MgMnCr4Se8 (F-43m)

The starting structure is a guess, made by putting other elements into another crystal's structure, and relaxing or resizing it with learned potentials.

How was it computed?
Structure relaxed by r2SCAN in our DFT code. Relaxed separately: the hybrid HSE06 (our DFT code) and PBEsol (our DFT code).

Computing times, on virtual CPUs of a shared Intel Xeon server
Method | k-points | One run
r2SCAN (our DFT code) | 5×5×5 | 2.9 min on 2 CPUs
PBEsol (our DFT code) | 5×5×5 | 3.7 min on 1 CPU
mBEEF (VASP) | 5×5×5 | not given
r2SCAN (our DFT code, second run) | 5×5×5 | 94 s on 2 CPUs
B3PW91 (VASP) | 3×3×3 | not given
HSE06 (our DFT code) | 5×5×5 | 1.8 min on 16 CPUs
HSE06 (VASP) | 3×3×3 | not given
PBEsol+DMFT (w2dynamics) | 6×6×6 | not given
One run is the wall time to compute the 14-atom cell from scratch, at fixed geometry with those k-points, plus any analysis of its bands, orbitals and charges, which differs between methods. DMFT's k-points and times are for primitive cells, which can have fewer atoms, and one run covers its bands and all the iterations of its loop.

The formation energy's elemental references include antiferromagnetic fcc Mn. Bulk MgMnCr4Se8 was computed with parallel spins. At its relaxed geometry under PBEsol, the lower of two antiparallel starts ends within 15 meV per magnetic atom, so the true order is left open.

Where are the atoms?
data_MgMnCr4Se8
_symmetry_space_group_name_H-M 'F-43m'
_symmetry_Int_Tables_number 216
_cell_length_a 10.687
_cell_length_b 10.687
_cell_length_c 10.687
_cell_angle_alpha 90
_cell_angle_beta 90
_cell_angle_gamma 90
loop_
_atom_site_label
_atom_site_fract_x
_atom_site_fract_y
_atom_site_fract_z
Mg1 0 0 0
Cr1 0.1253 0.1253 0.6253
Mn1 0.25 0.25 0.25
Se1 0.1141 0.1141 0.3859
Se2 0.1372 0.1372 0.8628

What is known of its stability?
At 0 K, r2SCAN finds no imaginary vibration at the zone centre.

What does the calculation predict?
Property | r2SCAN | HSE06 | PBEsol
Band gap (eV) | 0.85 | 1.30 | 0.53
Formation energy (eV/atom) | −0.969 | −1.003 | −0.551
Spin moment per atom (μB) | 1.21 | 1.21 | 1.21
Volume per atom (Å³) | 21.79 | 21.86 | 20.95

In r2SCAN the conduction edge is mainly Cr d. The hybrid B3PW91 in the program VASP disagrees on the band gap, giving 1.64 eV. Dynamical mean-field theory (PBEsol+DMFT in w2dynamics; U = 4.5 eV and J = 0.7 eV on Cr d; U = 6 eV and J = 0.76 eV on Mn d; a static U of 3 eV on Se p) describes the paramagnet at 600 K. Such results depend on U and J, and a gap is typically 0.6 eV off. The paramagnet is an insulator, whose states are 43% Cr and Mn d just below the gap and 55% just above. It has a gap of about 1.1 eV and unscreened d moments of up to 4.7 μB.